Relaxed structures from a DFT study of B on Zr's site in HfZrO4 (P21)

They can include metastable forms and reference structures, such as a clean host or a free molecule. Learned potentials proposed many of the starting structures, and made any amorphous part.

A periodic cell (BHf32O128Zr31, atomic moments summing to 0.9 μB), relaxed in r2SCAN:
192
Lattice="10.1016 -10.1551 -0.0009 -10.1016 -10.1551 0.0009 -10.097 0 -10.5312" pbc="T T T"
Hf -13.971 -15.234 -10.352
Hf -13.943 -10.172 -10.353
Hf -19.028 -10.083 -10.376
Hf -8.924 -10.146 -10.361
Hf -13.958 -5.057 -10.368
Hf -8.924 -5.058 -10.357
Hf -8.949 -15.246 -10.337
Hf -3.878 -10.149 -10.342
O -2.91 -6.915 -9.869
O -12.928 -11.963 -9.829
O -2.842 -11.951 -9.831
O -7.891 -11.942 -9.834
O -12.941 -6.861 -9.832
O -7.895 -6.857 -9.827
O -7.83 -1.627 -9.764
O -7.844 -17.139 -9.701
O -15.32 -8.89 -9.353
O -0.316 -8.891 -9.372
O -10.407 -16.457 -9.282
O -10.276 -13.963 -9.335
O -5.244 -13.958 -9.327
O -10.291 -8.87 -9.326
O -5.268 -8.887 -9.338
O -10.286 -3.761 -9.329
O -5.238 -3.8 -9.335
O -5.222 -16.496 -9.168
O -15.282 -11.433 -9.098
O -10.278 -11.419 -9.131
O -5.225 -11.424 -9.122
O -0.148 -11.353 -9.121
O -10.279 -6.322 -9.116
O -5.249 -6.341 -9.129
O -7.862 -19.251 -8.61
O -12.98 -14.555 -8.609
O -7.936 -14.528 -8.625
O -2.89 -14.516 -8.612
O -2.919 -9.466 -8.591
O -12.974 -9.432 -8.61
O -7.949 -9.443 -8.607
O -7.931 -4.32 -8.619
B -7.743 -17.861 -8.495
Zr -8.92 -12.681 -8.066
Zr -3.846 -12.668 -8.054
Zr -13.963 -7.608 -8.078
Zr -8.917 -7.597 -8.061
Zr -3.871 -7.62 -8.07
Zr -8.928 -2.507 -8.051
Zr -13.927 -12.727 -8.049
Zr -6.224 -15.201 -7.774
Zr -11.235 -15.302 -7.708
Zr -16.302 -10.178 -7.721
Zr -11.271 -10.136 -7.729
Zr -6.241 -10.149 -7.736
Zr -1.156 -10.079 -7.666
Zr -11.288 -5.058 -7.726
Zr -6.232 -5.061 -7.736
O -7.224 -17.231 -7.397
O -12.254 -11.955 -7.185
O -7.207 -12.001 -7.192
O -2.146 -11.978 -7.182
O -12.278 -6.891 -7.182
O -7.22 -6.89 -7.18
O -2.18 -6.93 -7.202
O -7.213 -1.803 -7.185
O -4.865 -13.968 -6.683
O -9.91 -13.929 -6.676
O -14.959 -8.904 -6.693
O -9.922 -8.867 -6.664
O -4.899 -8.881 -6.675
O -9.924 -3.805 -6.67
O -4.887 -3.802 -6.672
O 0.128 -8.93 -6.552
O -4.939 -16.515 -6.483
O -14.954 -11.422 -6.453
O -9.898 -11.403 -6.466
O -4.866 -11.429 -6.458
O 0.211 -11.442 -6.468
O -9.911 -6.335 -6.464
O -4.86 -6.337 -6.465
O 0.043 -6.236 -6.338
O -7.246 -14.539 -5.997
O -2.212 -14.491 -5.965
O 2.885 -9.477 -5.964
O -12.298 -9.405 -5.96
O -7.264 -9.408 -5.969
O -2.266 -9.401 -5.962
O -7.263 -4.319 -5.971
O -2.233 -4.284 -5.988
Hf -6.262 -17.826 -5.451
Hf -11.272 -12.691 -5.446
Hf -6.23 -12.713 -5.443
Hf -1.182 -12.688 -5.437
Hf -11.277 -7.605 -5.435
Hf -6.22 -7.608 -5.44
Hf -1.131 -7.622 -5.448
Hf -6.233 -2.529 -5.425
Hf -8.951 -15.232 -5.107
Hf -3.897 -15.248 -5.108
Hf -13.967 -10.155 -5.092
Hf -3.895 -10.159 -5.094
Hf -8.928 -10.147 -5.094
Hf 1.143 -10.114 -5.115
Hf -8.93 -5.066 -5.099
Hf -3.87 -5.068 -5.103
O -2.87 -17.036 -4.582
O -7.894 -11.956 -4.571
O -2.858 -11.957 -4.565
O 2.198 -11.956 -4.56
O -7.896 -6.863 -4.556
O 2.194 -6.89 -4.625
O -2.835 -6.849 -4.565
O -2.84 -1.782 -4.558
O -5.245 -13.965 -4.077
O -0.196 -13.95 -4.064
O -10.294 -8.869 -4.063
O -5.252 -8.88 -4.07
O 4.858 -8.87 -4.086
O -5.243 -3.792 -4.066
O -0.205 -3.796 -4.067
O -0.213 -8.866 -4.007
O -5.244 -16.497 -3.862
O -0.192 -16.491 -3.878
O -10.271 -11.413 -3.854
O -5.242 -11.436 -3.852
O -0.19 -11.406 -3.875
O 4.877 -11.412 -3.852
O -5.241 -6.34 -3.868
O -0.146 -6.336 -3.797
O -2.9 -14.533 -3.355
O 2.169 -9.43 -3.357
O -2.89 -19.593 -3.331
O -7.936 -14.511 -3.345
O 2.156 -14.521 -3.343
O -2.904 -9.455 -3.337
O -7.94 -9.444 -3.34
O -2.894 -4.363 -3.338
Zr -3.88 -17.747 -2.802
Zr -8.909 -12.684 -2.801
Zr -3.862 -12.691 -2.801
Zr 1.182 -12.67 -2.812
Zr -8.916 -7.591 -2.812
Zr -3.831 -7.592 -2.839
Zr 1.186 -7.603 -2.783
Zr -3.857 -2.523 -2.793
Zr -6.232 -15.209 -2.468
Zr -1.178 -15.207 -2.479
Zr -6.232 -10.153 -2.479
Zr -11.275 -10.135 -2.471
Zr -1.179 -10.132 -2.466
Zr 3.862 -10.145 -2.467
Zr -6.233 -5.054 -2.473
Zr -1.175 -5.058 -2.466
O -2.154 -17.047 -1.946
O -7.213 -11.977 -1.903
O -2.156 -11.99 -1.923
O 2.895 -11.991 -1.92
O -7.204 -6.897 -1.886
O -2.143 -6.905 -1.918
O 2.892 -6.885 -1.923
O -2.139 -1.821 -1.926
O 0.193 -13.958 -1.394
O -4.872 -13.947 -1.401
O -9.915 -8.86 -1.401
O -4.853 -8.876 -1.418
O 0.192 -8.87 -1.386
O 5.232 -8.877 -1.41
O -4.873 -3.797 -1.401
O 0.184 -3.781 -1.401
O -4.861 -16.486 -1.206
O 0.247 -16.492 -1.248
O -9.881 -11.383 -1.178
O -4.859 -11.412 -1.184
O 0.198 -11.412 -1.207
O 5.246 -11.418 -1.19
O -4.805 -6.329 -1.24
O 0.197 -6.326 -1.173
O -2.198 -14.496 -0.708
O 2.854 -14.525 -0.686
O -7.241 -9.393 -0.714
O -2.191 -9.409 -0.697
O 2.842 -9.402 -0.708
O 7.914 -9.424 -0.689
O -2.193 -4.312 -0.696
O 2.837 -4.295 -0.693
Hf -6.12 -7.626 -0.259
Hf -1.185 -17.712 -0.189
Hf -6.221 -12.671 -0.151
Hf -1.163 -12.696 -0.18
Hf 3.873 -12.693 -0.168
Hf -1.166 -7.602 -0.166
Hf 3.879 -7.603 -0.171
Hf -1.167 -2.505 -0.17

A periodic cell (BHf32O128Zr31, charge +2, atomic moments summing to 0.9 μB), relaxed in r2SCAN:
192
Lattice="10.1016 -10.1551 -0.0009 -10.1016 -10.1551 0.0009 -10.097 0 -10.5312" pbc="T T T"
Hf -13.952 -15.244 -10.359
Hf -9.088 -15.061 -10.406
Hf -18.993 -10.228 -10.43
Hf -8.925 -10.129 -10.365
Hf -3.862 -10.149 -10.374
Hf -13.966 -5.062 -10.379
Hf -8.929 -5.067 -10.358
Hf -13.937 -10.194 -10.333
O -2.863 -6.909 -9.859
O -2.847 -11.962 -9.824
O -12.945 -11.949 -9.818
O -7.913 -11.944 -9.843
O -13.014 -6.892 -9.841
O -7.896 -6.866 -9.827
O -7.886 -1.834 -9.849
O -10.356 -16.356 -9.335
O -5.252 -13.952 -9.331
O -10.32 -13.836 -9.331
O -15.363 -8.93 -9.297
O -10.285 -8.851 -9.342
O -5.24 -8.886 -9.334
O -10.304 -3.789 -9.324
O -5.227 -3.826 -9.34
O -10.06 -18.964 -9.242
O -5.392 -16.533 -9.2
O -0.188 -11.399 -9.168
O -15.304 -11.465 -9.102
O -10.28 -11.361 -9.134
O -5.228 -11.418 -9.131
O -10.308 -6.332 -9.12
O -5.24 -6.348 -9.13
O -7.978 -14.553 -8.676
O -12.977 -14.558 -8.611
O -2.919 -14.55 -8.614
O -12.99 -9.416 -8.598
O -7.94 -9.442 -8.605
O -2.88 -9.45 -8.619
O -7.95 -4.367 -8.6
O -8.059 -19.828 -8.487
O -8.275 -17.49 -8.379
B -9.07 -18.858 -8.132
Zr -3.869 -12.676 -8.074
Zr -8.932 -12.639 -8.061
Zr -13.993 -7.607 -8.067
Zr -8.917 -7.593 -8.069
Zr -3.872 -7.597 -8.078
Zr -8.915 -2.518 -8.07
Zr -13.925 -12.749 -8.04
Zr -11.214 -15.291 -7.75
Zr -6.239 -15.117 -7.799
Zr -16.265 -10.222 -7.691
Zr -1.239 -10.195 -7.74
Zr -11.272 -10.118 -7.726
Zr -6.225 -10.139 -7.736
Zr -11.29 -5.053 -7.724
Zr -6.244 -5.076 -7.733
O -7.44 -17.089 -7.409
O -7.182 -12.007 -7.211
O -2.149 -12.002 -7.194
O -12.255 -11.943 -7.191
O -12.323 -6.883 -7.166
O -7.215 -6.908 -7.162
O -2.154 -6.939 -7.224
O -7.192 -1.867 -7.173
O 0.349 -8.873 -6.88
O -4.856 -13.963 -6.684
O -9.908 -13.924 -6.692
O -9.915 -8.858 -6.661
O -4.841 -8.887 -6.666
O -9.919 -3.793 -6.665
O -4.888 -3.811 -6.665
O -14.942 -8.891 -6.646
O -5.067 -16.517 -6.509
O -9.888 -11.393 -6.473
O -4.844 -11.424 -6.466
O 0.193 -11.41 -6.468
O -9.92 -6.333 -6.462
O -4.846 -6.344 -6.464
O -14.948 -11.429 -6.445
O 0.056 -6.234 -6.349
O -7.261 -14.505 -6.032
O -2.214 -14.488 -5.963
O -7.24 -9.416 -5.956
O -2.127 -9.436 -5.988
O 2.905 -9.43 -5.969
O -2.234 -4.279 -5.996
O -12.28 -9.411 -5.943
O -7.251 -4.35 -5.948
Hf -11.271 -12.69 -5.458
Hf -1.152 -7.581 -5.47
Hf -6.221 -12.696 -5.448
Hf -1.163 -12.694 -5.43
Hf -11.274 -7.607 -5.428
Hf -6.208 -7.615 -5.431
Hf -6.215 -2.558 -5.418
Hf -6.196 -17.857 -5.335
Hf -3.9 -15.254 -5.118
Hf -8.945 -15.219 -5.118
Hf -13.935 -10.172 -5.072
Hf -3.851 -10.152 -5.111
Hf 1.217 -10.167 -5.121
Hf -8.922 -10.142 -5.086
Hf -8.927 -5.076 -5.092
Hf -3.87 -5.052 -5.112
O -2.871 -17.037 -4.573
O -7.882 -11.941 -4.572
O -2.837 -11.944 -4.572
O 2.21 -11.949 -4.563
O 2.227 -6.87 -4.643
O -2.81 -6.843 -4.589
O -2.838 -1.797 -4.555
O -7.87 -6.863 -4.498
O -0.134 -8.873 -4.166
O -5.245 -13.971 -4.094
O -0.193 -13.951 -4.062
O -5.223 -8.891 -4.066
O -5.245 -3.81 -4.053
O -0.201 -3.799 -4.078
O -10.279 -8.861 -4.044
O 4.888 -8.889 -4.032
O -5.218 -16.516 -3.852
O -0.192 -16.493 -3.872
O -10.269 -11.409 -3.864
O -5.215 -11.425 -3.869
O -0.166 -11.409 -3.871
O -5.239 -6.353 -3.861
O 4.882 -11.425 -3.849
O -0.145 -6.347 -3.811
O -7.931 -14.514 -3.359
O -2.908 -14.539 -3.371
O -2.858 -9.417 -3.38
O 2.197 -9.438 -3.37
O -2.874 -19.593 -3.318
O 2.15 -14.519 -3.33
O -7.925 -9.436 -3.311
O -2.891 -4.377 -3.34
Zr -3.817 -7.582 -2.861
Zr -3.84 -17.75 -2.765
Zr -8.915 -12.696 -2.818
Zr -3.862 -12.694 -2.809
Zr 1.194 -12.661 -2.812
Zr -8.922 -7.591 -2.791
Zr 1.201 -7.608 -2.808
Zr -3.859 -2.54 -2.79
Zr -6.236 -15.225 -2.474
Zr -1.2 -15.209 -2.491
Zr -6.225 -10.18 -2.489
Zr -11.273 -10.138 -2.452
Zr -1.168 -10.13 -2.496
Zr -1.165 -5.071 -2.475
Zr 3.884 -10.153 -2.448
Zr -6.25 -5.068 -2.447
O -2.116 -17.05 -1.905
O -7.213 -11.965 -1.918
O -2.165 -11.955 -1.943
O 2.897 -11.983 -1.922
O -2.138 -6.915 -1.927
O 2.904 -6.91 -1.94
O -2.16 -1.817 -1.915
O -7.251 -6.897 -1.708
O -4.872 -13.958 -1.422
O 0.152 -13.913 -1.405
O -9.896 -8.876 -1.366
O -4.826 -8.879 -1.402
O 0.175 -8.862 -1.436
O 5.257 -8.886 -1.392
O -4.894 -3.812 -1.395
O 0.178 -3.802 -1.406
O -4.787 -6.346 -1.261
O -4.848 -16.499 -1.202
O 0.264 -16.469 -1.243
O -9.896 -11.434 -1.224
O -4.851 -11.415 -1.194
O 0.202 -11.391 -1.216
O 5.247 -11.427 -1.191
O 0.199 -6.339 -1.176
O -2.204 -14.457 -0.723
O 2.821 -14.501 -0.691
O -2.189 -9.434 -0.696
O 2.853 -9.403 -0.708
O -2.214 -4.331 -0.702
O 2.85 -4.341 -0.708
O -7.222 -9.388 -0.634
O 7.961 -9.423 -0.646
Hf -6.017 -7.696 -0.27
Hf -6.198 -12.719 -0.171
Hf 3.856 -12.685 -0.174
Hf -1.194 -12.624 -0.193
Hf -1.184 -7.606 -0.172
Hf 3.882 -7.607 -0.166
Hf -1.177 -2.536 -0.176
Hf -1.118 -17.718 -0.149

A periodic cell (BHf16O64Zr15, charge +3), relaxed in r2SCAN:
96
Lattice="-0.0046 0 10.5321 10.0993 0 5.2652 -0.0023 10.1551 5.266" pbc="T T T"
B 0.57 2.998 2.837
O 0.088 1.721 3.41
O 0.185 6.383 3.914
O 5.271 1.258 3.966
O 0.283 3.873 4.051
O 2.788 0.823 4.387
O 7.894 0.716 4.495
O 2.831 5.884 4.539
Hf 3.911 2.409 5.289
Hf 1.201 5.137 5.483
O 2.253 3.349 5.926
O 7.241 3.275 6.001
O 2.285 8.553 6.049
O 9.898 1.18 6.258
O 4.907 1.219 6.548
O 4.884 6.291 6.453
O 4.872 3.755 6.775
O 2.217 9.739 6.928
O 2.312 0.839 7.114
O 7.277 0.765 7.167
O 7.198 5.772 7.166
O 2.205 5.886 7.187
Zr 1.192 2.561 7.702
Zr 6.261 7.557 7.743
Zr 6.27 2.561 7.815
Zr 1.163 7.682 7.813
Zr 9.03 0.118 7.946
Zr 3.843 5.087 8.125
Zr 8.898 5.153 8.096
Zr 4.004 10.046 8.167
O 7.948 8.292 8.609
O 7.886 3.38 8.692
O 2.962 8.209 8.71
O 2.774 3.325 8.777
O 0.111 1.281 8.946
O 5.231 1.259 9.201
O 5.234 6.32 9.158
O 0.21 6.412 9.184
O 5.279 8.876 9.35
O 0.252 9.063 9.302
O 5.215 3.783 9.397
O 0.117 3.822 9.474
O 2.788 0.826 9.818
O 7.951 0.79 9.793
O 2.834 5.771 9.924
O 7.901 5.834 9.861
Hf 8.922 2.557 10.343
Hf 3.908 2.503 10.4
Hf 3.915 7.555 10.424
Hf 8.938 7.613 10.397
Hf 1.046 0.063 10.488
Hf 6.28 0.019 10.706
Hf 6.261 5.038 10.725
Hf 1.301 10.107 10.749
Hf 6.287 10.139 10.746
Hf 1.147 5.062 10.792
O 7.259 8.354 11.246
O 7.234 3.251 11.274
O 2.286 8.406 11.326
O 2.203 3.244 11.508
O 10.012 1.26 11.557
O 4.776 1.213 11.812
O 4.88 6.297 11.782
O 9.93 6.368 11.792
O 9.915 8.863 11.873
O 4.825 3.77 12.002
O 9.927 3.817 11.976
O 4.904 8.855 11.985
O 7.194 0.768 12.432
O 2.168 5.837 12.474
O 7.239 5.782 12.466
Zr 6.197 2.539 13.042
O 2.084 3.063 12.981
Zr 1.195 7.605 13.04
Zr 6.334 7.622 13.024
Zr 3.875 5.153 13.295
Zr 8.916 5.109 13.394
Zr 3.903 10.123 13.383
O 8.013 8.365 13.875
O 7.806 3.35 13.957
O 2.861 8.379 13.998
O 5.246 6.332 14.398
O 0.163 8.888 14.545
O 4.907 3.776 14.644
O 5.308 8.87 14.618
O 7.862 5.897 15.116
Hf 8.872 2.492 15.642
Hf 4.023 7.573 15.614
Hf 8.94 7.676 15.616
Hf 6.225 5.015 15.974
O 7.323 8.442 16.548
O 9.885 6.316 17.022
O 4.906 8.822 17.205
O 9.982 8.864 17.184
O 9.967 3.68 17.494
Zr 8.855 10.097 18.498

A periodic cell (BHf16O64Zr15, charge +3), relaxed in r2SCAN:
96
Lattice="-0.0046 0 10.5321 10.0993 0 5.2652 -0.0023 10.1551 5.266" pbc="T T T"
O 2.499 2.98 3.417
B 1.175 2.722 3.676
O 5.273 1.285 3.939
O 0.492 1.504 3.868
O 0.17 6.327 3.869
O 0.316 3.787 4.051
O 7.911 0.711 4.547
O 2.815 5.885 4.531
O 2.93 0.596 4.554
Hf 3.836 2.479 5.159
Hf 1.215 0.018 5.48
Hf 6.262 0.014 5.471
Hf 1.17 5.182 5.476
O 7.171 3.236 5.929
O 2.273 8.588 6.028
O 2.198 3.356 6.083
O 9.922 1.287 6.404
O 4.887 6.31 6.443
O 4.848 1.27 6.512
O 4.794 3.787 6.722
O 2.219 9.757 6.93
O 2.18 5.915 7.146
O 7.232 0.719 7.191
O 2.181 0.814 7.177
O 7.217 5.721 7.156
Zr 0.993 2.599 7.637
Zr 6.23 2.566 7.713
Zr 6.286 7.556 7.719
Zr 1.165 7.729 7.783
Zr 9.017 0.142 7.962
Zr 8.974 5.048 7.957
Zr 3.863 5.189 8.079
Zr 4.018 10.031 8.176
O 7.998 3.225 8.568
O 2.992 8.192 8.633
O 7.961 8.299 8.574
O 2.663 3.339 8.897
O 0.114 1.327 9.061
O 5.25 6.345 9.139
O 0.17 6.454 9.138
O 5.274 1.249 9.16
O 0.111 3.894 9.179
O 5.208 3.801 9.311
O 5.306 8.879 9.324
O 0.23 9.036 9.284
O 8.011 0.74 9.816
O 7.893 5.773 9.816
O 2.827 5.861 9.805
O 2.834 0.768 9.852
O 2.274 3.383 10.335
Hf 8.892 7.597 10.341
Hf 4.073 2.406 10.405
Hf 8.812 2.581 10.361
Hf 3.87 7.597 10.403
Hf 1.007 0.108 10.531
Hf 1.054 5.19 10.621
Hf 6.209 5.089 10.675
O 7.11 3.224 11.196
O 7.221 8.325 11.201
O 2.206 8.37 11.278
O 9.883 1.327 11.7
O 4.825 1.176 11.812
O 9.79 3.879 11.834
O 4.806 6.303 11.753
O 9.918 6.423 11.763
O 9.89 8.921 11.855
O 4.714 3.73 11.975
O 4.87 8.88 11.956
O 7.192 0.756 12.436
O 2.099 5.721 12.396
O 7.161 5.778 12.414
Zr 1.157 7.619 12.995
Zr 6.281 7.646 12.99
Zr 6.179 2.559 13.059
Zr 3.801 5.118 13.299
Zr 8.86 5.169 13.325
Zr 3.839 10.143 13.343
O 7.989 8.389 13.82
O 7.823 3.352 13.901
O 2.87 8.335 13.939
O 5.214 6.346 14.373
O 5.012 3.805 14.608
O 0.182 8.889 14.553
O 5.292 8.882 14.587
O 7.855 5.909 15.072
Hf 8.937 2.602 15.642
Hf 4.014 7.598 15.58
Hf 8.931 7.726 15.587
Hf 6.219 5.031 15.934
Hf 6.294 10.13 15.967
O 7.29 8.399 16.51
O 9.833 3.937 16.97
O 9.871 6.465 16.995
O 4.917 8.818 17.181
O 9.946 8.953 17.177
Zr 8.846 10.153 18.563

A periodic cell (BHf16O64Zr15, charge +3), relaxed in HSE06:
96
Lattice="-0.0046 0 10.5321 10.0993 0 5.2652 -0.0023 10.1551 5.266" pbc="T T T"
B 0.406 2.373 2.125
O 5.296 1.27 3.948
O 0.204 6.432 3.906
O 2.803 0.829 4.374
O 7.98 0.715 4.547
Hf 3.905 2.426 5.286
Hf 6.304 0.002 5.471
Hf 1.181 5.151 5.484
O 2.228 3.349 5.905
O 7.178 3.254 5.983
O 2.291 8.572 6.066
O 10.066 1.364 6.356
O 4.914 1.227 6.542
O 4.905 6.306 6.474
O 4.852 3.776 6.767
O 2.255 9.76 6.903
O 2.334 0.835 7.117
O 7.294 0.797 7.169
O 7.24 5.777 7.174
O 2.213 5.936 7.214
Zr 1.206 2.571 7.7
Zr 6.239 2.575 7.805
Zr 6.305 7.539 7.76
Zr 1.16 7.707 7.814
Zr 8.943 0.051 8.015
Zr 3.835 5.104 8.111
Zr 8.965 5.079 8.158
Zr 4.025 10.05 8.17
O 10.083 1.724 8.619
O 7.94 8.385 8.62
O 2.793 3.333 8.72
O 7.812 3.39 8.695
O 2.938 8.254 8.717
O 0.131 1.308 8.964
O 5.216 6.337 9.142
O 5.244 1.264 9.181
O 0.224 6.433 9.176
O 0.248 9.057 9.311
O 5.204 3.807 9.376
O 0.105 3.856 9.435
O 5.279 8.887 9.354
O 10.089 4.035 9.568
O 7.955 0.741 9.801
O 2.827 0.787 9.794
O 7.86 5.933 9.813
O 2.854 5.771 9.925
Hf 8.924 2.583 10.344
Hf 3.925 2.51 10.368
Hf 3.921 7.569 10.409
Hf 8.947 7.655 10.376
Hf 1.079 0.088 10.471
Hf 6.289 0.009 10.73
Hf 6.277 5.062 10.701
Hf 1.163 5.057 10.77
Hf 1.325 10.097 10.761
O 2.131 3.156 11.316
O 7.219 3.284 11.284
O 2.286 8.38 11.337
O 7.277 8.386 11.279
O 10.036 1.268 11.557
O 4.805 1.226 11.814
O 4.911 6.331 11.793
O 9.925 6.416 11.801
O 9.921 8.95 11.864
O 4.777 3.787 11.997
O 4.924 8.87 11.986
O 9.941 3.823 12.086
O 7.233 0.809 12.448
O 2.189 5.761 12.504
O 7.252 5.813 12.461
O 1.872 2.596 12.624
Zr 6.177 2.563 13.017
Zr 1.22 7.589 13.046
Zr 6.338 7.634 13.013
Zr 3.938 5.219 13.311
Zr 8.935 5.137 13.382
Zr 3.921 10.12 13.369
O 8.01 8.353 13.898
O 7.776 3.379 13.954
O 2.889 8.365 13.975
O 5.289 6.361 14.413
O 0.201 8.917 14.525
O 4.881 3.789 14.606
O 5.311 8.884 14.615
O 2.855 5.891 15.073
O 7.907 5.873 15.127
Hf 8.828 2.562 15.585
Hf 4.03 7.583 15.631
Hf 8.96 7.647 15.655
Hf 6.246 5.037 15.996
O 7.324 8.422 16.564
O 9.928 6.292 17.049
O 4.933 8.824 17.235
O 9.994 8.858 17.209
O 9.862 3.616 17.385
Zr 8.888 10.129 18.497

A periodic cell (BHf16O64Zr15, charge +2, net moment 1 μB), relaxed in HSE06:
96
Lattice="-0.0046 0 10.5321 10.0993 0 5.2652 -0.0023 10.1551 5.266" pbc="T T T"
O 0.046 1.388 1.287
O 2.042 0.525 2.044
B 1.026 1.481 2.395
O 2.6 3.249 3.114
O 0.345 1.313 3.64
O 0.165 6.415 3.837
O 5.272 1.294 3.878
O 0.014 3.964 4.208
O 2.828 5.82 4.497
O 2.909 0.756 4.567
O 7.978 0.753 4.613
Hf 3.9 2.484 5.22
Hf 1.204 0.035 5.424
Hf 6.271 0.008 5.427
Hf 1.131 5.134 5.434
O 7.164 3.261 5.916
O 2.179 8.349 5.947
O 2.215 3.329 5.966
O 4.892 1.275 6.505
O 4.85 6.344 6.458
O 4.828 3.81 6.701
O 2.219 0.787 7.196
O 7.25 0.768 7.175
O 7.204 5.782 7.168
O 2.148 5.851 7.203
Zr 1.175 2.597 7.722
Zr 6.266 2.598 7.696
Zr 1.165 7.69 7.705
Zr 6.254 7.577 7.754
Zr 8.973 5.042 8.049
Zr 8.871 0.013 8.065
Zr 3.812 5.11 8.082
Zr 3.922 10.121 8.115
O 7.934 3.261 8.578
O 2.869 8.337 8.619
O 7.892 8.434 8.612
O 2.826 3.296 8.806
O 0.183 1.329 9.111
O 5.279 1.296 9.145
O 0.139 6.428 9.123
O 5.165 6.364 9.115
O 5.293 3.836 9.274
O 0.221 3.863 9.291
O 0.173 8.95 9.323
O 5.212 8.905 9.351
O 7.978 0.742 9.837
O 2.808 5.815 9.845
O 7.831 5.916 9.776
O 2.872 0.794 9.889
Hf 4.07 2.49 10.264
Hf 8.899 7.651 10.331
Hf 8.898 2.619 10.37
Hf 3.83 7.625 10.363
Hf 6.223 5.138 10.67
Hf 0.987 5.266 10.656
O 7.191 3.329 11.239
O 2.179 8.401 11.251
O 7.228 8.372 11.255
O 9.976 1.351 11.662
O 4.84 6.38 11.747
O 9.871 6.405 11.742
O 4.847 1.261 11.783
O 4.696 3.801 11.885
O 9.891 8.953 11.906
O 9.899 3.848 12.002
O 4.867 8.91 11.97
O 2.12 5.799 12.39
O 7.18 5.817 12.444
O 7.238 0.825 12.46
O 1.792 2.866 12.711
Zr 6.19 2.594 13.01
Zr 1.147 7.681 13.004
Zr 6.221 7.655 13.003
Zr 8.91 0.066 13.328
Zr 8.878 5.135 13.318
Zr 3.848 5.221 13.27
Zr 3.864 10.143 13.336
O 7.866 3.336 13.915
O 2.868 8.374 13.881
O 7.901 8.397 13.877
O 5.217 6.382 14.375
O 5.001 3.823 14.546
O 0.176 8.931 14.556
O 5.227 8.922 14.623
O 7.873 5.883 15.083
Hf 8.952 2.628 15.632
Hf 3.877 7.615 15.641
Hf 8.89 7.707 15.626
Hf 1.182 10.125 15.898
Hf 6.207 5.084 15.958
Hf 6.262 10.151 16.011
O 7.238 8.401 16.54
O 9.763 4.003 16.989
O 9.878 6.508 17.015
O 4.886 8.876 17.242
O 9.921 8.987 17.213

A periodic cell (BHf16O64Zr15, charge +1), relaxed in HSE06:
96
Lattice="-0.0046 0 10.5321 10.0993 0 5.2652 -0.0023 10.1551 5.266" pbc="T T T"
O 2.248 1.042 1.966
O 2.873 3.081 3.151
O 5.208 1.238 3.828
O 0.279 2.217 3.857
O 0.157 6.202 3.863
O 0.151 3.663 4.062
O 7.848 0.727 4.513
O 2.831 5.791 4.545
O 2.859 0.671 4.575
Hf 3.827 2.482 5.091
Hf 1.175 5.051 5.468
O 7.163 3.229 5.948
O 2.179 3.278 5.961
O 2.265 8.497 6.065
O 9.772 1.146 6.423
O 4.817 1.265 6.457
O 4.857 6.346 6.464
O 4.819 3.812 6.673
O 2.206 0.738 7.245
O 7.134 0.693 7.195
O 2.168 5.83 7.156
O 7.197 5.764 7.168
Zr 1.153 2.547 7.744
Zr 6.196 2.562 7.698
Zr 1.178 7.627 7.733
Zr 6.242 7.579 7.738
Zr 8.854 0.016 7.94
Zr 8.875 4.968 7.995
Zr 3.841 5.072 8.076
Zr 3.881 10.115 8.075
O 7.854 3.256 8.639
O 7.918 8.33 8.61
O 2.844 8.351 8.649
O 2.845 3.258 8.652
O 0.161 1.264 9.118
O 5.241 1.261 9.127
O 5.188 6.344 9.116
O 0.172 6.433 9.15
O 0.216 3.82 9.286
O 5.221 3.813 9.298
O 5.216 8.863 9.333
O 0.172 9.156 9.318
O 2.85 0.733 9.845
O 7.998 0.716 9.784
O 2.821 5.781 9.837
O 7.855 5.824 9.806
Hf 3.925 2.502 10.304
Hf 3.854 7.58 10.371
Hf 8.886 7.559 10.364
Hf 8.812 2.496 10.48
Hf 1.121 0.039 10.715
Hf 6.2 5.085 10.692
Hf 6.198 10.145 10.69
Hf 1.093 5.058 10.767
Hf 1.267 10.087 10.835
O 7.249 8.365 11.248
O 7.153 3.311 11.263
O 2.189 8.32 11.305
O 2.204 3.139 11.398
O 9.947 1.24 11.73
O 4.887 1.254 11.733
O 4.84 6.338 11.752
O 9.908 6.336 11.753
O 4.827 3.807 11.929
O 9.884 3.801 11.962
O 9.943 8.848 11.965
O 4.861 8.867 11.964
O 7.291 0.808 12.386
O 7.215 5.814 12.443
O 2.153 5.766 12.458
B 2.328 2.43 12.604
Zr 6.2 2.558 13.017
Zr 6.234 7.612 13.012
Zr 1.148 7.555 13.063
Zr 3.858 5.092 13.3
Zr 8.895 5.111 13.363
Zr 3.872 10.122 13.363
O 7.88 3.317 13.899
O 2.861 8.31 13.907
O 7.937 8.344 13.854
O 5.209 6.337 14.376
O 5.136 3.793 14.581
O 0.185 8.842 14.64
O 5.236 8.872 14.623
O 7.884 5.873 15.093
Hf 3.858 7.612 15.646
Hf 8.943 7.689 15.626
Hf 8.929 2.548 15.66
Hf 6.199 5.06 15.945
Hf 6.255 10.146 15.973
O 7.272 8.382 16.525
O 9.723 3.9 17.029
O 9.914 6.399 17.009
O 4.916 8.885 17.238
O 9.94 8.873 17.263
Zr 8.891 10.145 18.619
